Relaxed surfaces of VMo (Cmmm)

Miller indices refer to the conventional cell with roughly a = 3.1 Å, b = 4.4 Å, c = 4.2 Å. A slab's termination, or an adsorbate's site, needn't be the most stable one. Unless it was free, the lattice is the bulk crystal's, which may come from another functional.

A (001) slab (2 Mo and 2 V atoms), relaxed in RPBE with the first 2 atoms held:
4
Lattice="2.7171 0 0 -0.947 2.5467 0 0 0 21.0113" pbc="T T F"
Mo 0.885 1.273 6.14
V 0 0 8.184
Mo 0.885 1.273 10.366
V 0 0 12.409

A (001) slab with N added as an adsorbate (12 Mo, 1 N and 12 V atoms), relaxed in RPBE with the first 12 atoms held:
25
Lattice="3.5402 5.0935 0 -6.3813 2.5467 0 0 0 21.0113" pbc="T T F"
Mo -1.832 1.273 6.14
Mo 0.885 1.273 6.14
Mo -2.779 3.82 6.14
Mo -0.062 3.82 6.14
Mo 2.655 3.82 6.14
Mo -1.009 6.367 6.14
V 0 0 8.184
V -3.664 2.547 8.184
V -0.947 2.547 8.184
V 1.77 2.547 8.184
V -1.894 5.093 8.184
V 0.823 5.093 8.184
Mo -5.491 3.812 10.33
Mo 2.652 3.823 10.336
Mo -1.836 1.27 10.389
Mo -2.769 3.827 10.366
Mo -0.049 3.815 10.366
Mo -1.016 6.357 10.372
V -0.944 2.566 12.422
V -1.868 5.062 12.367
V 0.804 5.084 12.449
V -3.609 2.521 12.515
V -6.329 2.572 12.464
V -4.625 5.034 12.467
N -5.013 3.479 13.447

A (001) slab with N added as an adsorbate (12 Mo, 1 N and 12 V atoms), relaxed in RPBE with the first 12 atoms held:
25
Lattice="3.5402 5.0935 0 -6.3813 2.5467 0 0 0 21.0113" pbc="T T F"
Mo -1.832 1.273 6.14
Mo 0.885 1.273 6.14
Mo -2.779 3.82 6.14
Mo -0.062 3.82 6.14
Mo 2.655 3.82 6.14
Mo -1.009 6.367 6.14
V 0 0 8.184
V -3.664 2.547 8.184
V -0.947 2.547 8.184
V 1.77 2.547 8.184
V -1.894 5.093 8.184
V 0.823 5.093 8.184
Mo 0.885 1.273 10.297
Mo 2.655 3.82 10.287
Mo -1.845 1.274 10.407
Mo -2.767 3.82 10.407
Mo -0.051 3.813 10.384
Mo -1.02 6.374 10.384
V -4.578 5.126 12.43
V -1.882 5.074 12.4
V 0.811 5.113 12.4
V 3.507 5.061 12.43
V -0.824 2.42 12.522
V -3.787 2.674 12.522
N 0.885 1.273 13.396

A (001) slab with O added as an adsorbate (12 Mo, 1 O and 12 V atoms), relaxed in RPBE with the first 12 atoms held:
25
Lattice="3.5402 5.0935 0 -6.3813 2.5467 0 0 0 21.0113" pbc="T T F"
Mo -1.832 1.273 6.14
Mo 0.885 1.273 6.14
Mo -2.779 3.82 6.14
Mo -0.062 3.82 6.14
Mo 2.655 3.82 6.14
Mo -1.009 6.367 6.14
V 0 0 8.184
V -3.664 2.547 8.184
V -0.947 2.547 8.184
V 1.77 2.547 8.184
V -1.894 5.093 8.184
V 0.823 5.093 8.184
Mo 0.884 1.277 10.35
Mo -3.721 6.362 10.35
Mo -1.836 1.267 10.356
Mo -2.781 3.825 10.382
Mo -0.056 3.828 10.369
Mo -1.021 6.369 10.373
V -3.613 2.52 12.411
V -1.907 5.089 12.438
V 0.819 5.121 12.36
V -0.005 0.053 12.475
V 1.723 2.526 12.474
V -0.982 2.554 12.477
O 0.415 1.606 13.537

A (001) slab with O added as an adsorbate (12 Mo, 1 O and 12 V atoms), relaxed in RPBE with the first 12 atoms held:
25
Lattice="3.5402 5.0935 0 -6.3813 2.5467 0 0 0 21.0113" pbc="T T F"
Mo -1.832 1.273 6.14
Mo 0.885 1.273 6.14
Mo -2.779 3.82 6.14
Mo -0.062 3.82 6.14
Mo 2.655 3.82 6.14
Mo -1.009 6.367 6.14
V 0 0 8.184
V -3.664 2.547 8.184
V -0.947 2.547 8.184
V 1.77 2.547 8.184
V -1.894 5.093 8.184
V 0.823 5.093 8.184
Mo 0.885 1.273 10.329
Mo 2.655 3.82 10.32
Mo -1.835 1.271 10.388
Mo -2.776 3.823 10.388
Mo -0.054 3.82 10.384
Mo -1.017 6.367 10.384
V -4.599 5.091 12.448
V -1.915 5.071 12.402
V 0.843 5.116 12.402
V 3.528 5.096 12.448
V -0.946 2.51 12.467
V -3.665 2.583 12.467
O 0.885 1.273 13.518
